Relaxed structures: La0.5Bi0.5ScO3/Ba0.5Sr0.5Hf0.25Sn0.75O3 on Ba0.5Sr0.5Hf0.25Sn0.75O3(001)

Each layer is strained to the substrate's lattice, and an alloy is one ordered cell. In a superlattice, the layers' middles were held while the interfaces relaxed.

Bulk La0.5Bi0.5ScO3, strained in its (001) plane, started from a⁻a⁻c⁺ tilts (La0.5Bi0.5ScO3), relaxed in r2SCAN:
{"group": "P2_1/m", "cell": {"a": 5.798, "b": 8.001, "c": 5.798, "beta": 90.0}, "sites": [["Bi", "2e", 0.0111, 0.25, 0.5307], ["La", "2e", 0.4973, 0.25, 0.0413], ["O", "2e", 0.0976, 0.75, 0.0349], ["O", "2e", 0.3862, 0.75, 0.5291], ["O", "4f", 0.1985, 0.0615, 0.3028], ["O", "4f", 0.3085, 0.0437, 0.8061], ["Sc", "2a", 0, 0, 0], ["Sc", "2d", 0.5, 0, 0.5]]}

Bulk La0.5Bi0.5ScO3, strained in its (001) plane, started from a⁻a⁻c⁻ tilts (La0.5Bi0.5ScO3), relaxed in r2SCAN:
{"group": "P2/c", "cell": {"a": 5.798, "b": 5.798, "c": 8.006, "beta": 90.62}, "sites": [["Bi", "2f", 0.5, 0.0165, 0.75], ["La", "2e", 0, 0.4917, 0.75], ["O", "2e", 0, 0.0798, 0.75], ["O", "2f", 0.5, 0.4093, 0.75], ["O", "4g", 0.1888, 0.3137, 0.0327], ["O", "4g", 0.3091, 0.1908, 0.4605], ["Sc", "2a", 0, 0, 0], ["Sc", "2b", 0.5, 0.5, 0]]}

Bulk Ba0.5Sr0.5Hf0.25Sn0.75O3, strained in its (001) plane, started from a⁻a⁻c⁻ tilts (Ba0.5Sr0.5Hf0.25Sn0.75O3), relaxed in r2SCAN:
{"group": "P-1", "cell": {"a": 5.798, "b": 5.798, "c": 8.192, "alpha": 90.0, "beta": 90.01, "gamma": 90.0}, "sites": [["Ba", "2i", 0.4986, 0.0003, 0.7487], ["Hf", "1a", 0, 0, 0], ["O", "2i", 0.0352, 0.0012, 0.2516], ["O", "2i", 0.2449, 0.2556, 0.5245], ["O", "2i", 0.2456, 0.7451, 0.5236], ["O", "2i", 0.2468, 0.2554, 0.9779], ["O", "2i", 0.2486, 0.7464, 0.9788], ["O", "2i", 0.4469, 0.4993, 0.2511], ["Sn", "1b", 0, 0, 0.5], ["Sn", "1e", 0.5, 0.5, 0], ["Sn", "1h", 0.5, 0.5, 0.5], ["Sr", "2i", 0.0017, 0.5005, 0.7471]]}

A superlattice of the two layers (5 Ba, 6 Bi, 3 Hf, 7 La, 72 O, 13 Sc, 8 Sn and 6 Sr atoms), relaxed in r2SCAN:
120
Lattice="5.798 0 0 0 5.798 0 -0.0052 0.0178 48.5363" pbc="T T T"
Hf 5.794 0.041 0.011
Sc 2.922 2.936 0.026
O 4.109 1.156 0.091
O 4.763 3.989 0.205
O 0.201 0.087 2.062
O 2.621 2.892 2.072
Ba 2.91 5.781 2.075
Sr 0.023 2.864 2.177
O 4.366 4.338 3.892
O 4.393 1.495 3.969
Sn 2.896 2.903 4.098
Sn -0.001 5.798 4.111
O 1.432 1.465 4.323
O 1.391 4.299 4.266
Ba 2.89 0.011 6.139
Sr -0.001 2.918 6.134
O 3.19 2.954 6.137
O 5.601 5.735 6.142
O 1.389 1.528 7.98
O 1.48 4.375 8.072
Hf 5.796 0.006 8.194
Sn 2.897 2.905 8.194
O 4.314 1.436 8.315
O 4.406 4.283 8.407
O 0.19 0.099 10.255
O 2.602 2.851 10.252
Sr 5.792 2.869 10.266
Ba 2.907 5.786 10.253
O 4.422 4.28 12.058
O 4.324 1.44 12.153
Sn 5.795 0.01 12.291
Sn 2.896 2.909 12.291
O 1.468 4.378 12.428
O 1.371 1.538 12.523
Ba 2.886 0.032 14.328
Sr 0 2.948 14.315
O 3.19 2.967 14.33
O 5.602 5.719 14.326
O 1.394 1.519 16.171
O 1.454 4.359 16.235
Sn 2.885 2.91 16.392
Hf -0.001 5.799 16.393
O 4.322 1.455 16.534
O 4.386 4.297 16.602
Sr 5.767 2.825 18.4
Ba 2.907 5.777 18.45
O 0.242 0.1 18.454
O 2.53 2.898 18.461
O 4.542 4.196 20.145
O 4.253 1.363 20.249
Sn 5.788 0.021 20.501
Sn 2.936 2.943 20.489
O 1.365 1.572 20.814
O 1.64 4.547 20.807
O 3.33 2.822 22.475
Sr 0.039 3.089 22.525
O 5.315 5.677 22.477
La 2.871 0.253 22.595
O 1.28 1.652 24.103
O 1.794 4.677 24.168
Sc 0.052 0.044 24.541
Sc 2.86 2.903 24.513
O 4.044 1.135 24.787
O 4.671 4.048 24.964
O 0.561 0.152 26.537
Bi 5.726 2.81 26.505
O 2.243 3.116 26.524
La 2.919 5.595 26.501
O 4.636 4.071 28.013
O 3.996 1.144 28.166
Sc -0.002 0.035 28.528
Sc 2.891 2.924 28.528
O 1.779 4.687 28.893
O 1.154 1.771 29.027
La 2.877 0.26 30.528
O 3.559 2.753 30.528
Bi 0.067 3.101 30.534
O 5.224 5.612 30.53
O 1.146 1.773 32.042
O 1.784 4.691 32.185
Sc 5.793 0.018 32.534
Sc 2.894 2.917 32.534
O 4.004 1.142 32.884
O 4.642 4.06 33.026
O 0.561 0.22 34.534
Bi 5.728 2.739 34.534
O 2.234 3.086 34.534
La 2.909 5.576 34.534
O 4.642 4.06 36.043
O 4.004 1.142 36.185
Sc 5.793 0.018 36.535
Sc 2.894 2.917 36.535
O 1.784 4.691 36.884
O 1.146 1.773 37.027
La 2.878 0.258 38.535
O 3.554 2.748 38.535
Bi 0.059 3.095 38.535
O 5.227 5.614 38.535
O 1.157 1.765 40.025
O 1.778 4.687 40.169
Sc 0.001 0.033 40.527
Sc 2.881 2.921 40.531
O 4.01 1.156 40.893
O 4.629 4.076 41.042
O 0.571 0.183 42.513
Bi 5.692 2.788 42.548
O 2.23 3.098 42.525
La 2.924 5.588 42.546
O 4.665 4.059 44.066
O 4.038 1.148 44.226
Sc 0.047 0.056 44.485
Sc 2.822 2.916 44.523
O 1.817 4.718 44.842
O 1.233 1.696 45.028
La 2.842 0.291 46.485
O 3.477 2.851 46.519
O 5.306 5.513 46.523
Bi 5.65 3.228 46.652
O 1.232 1.675 48.199
O 1.736 4.666 48.231
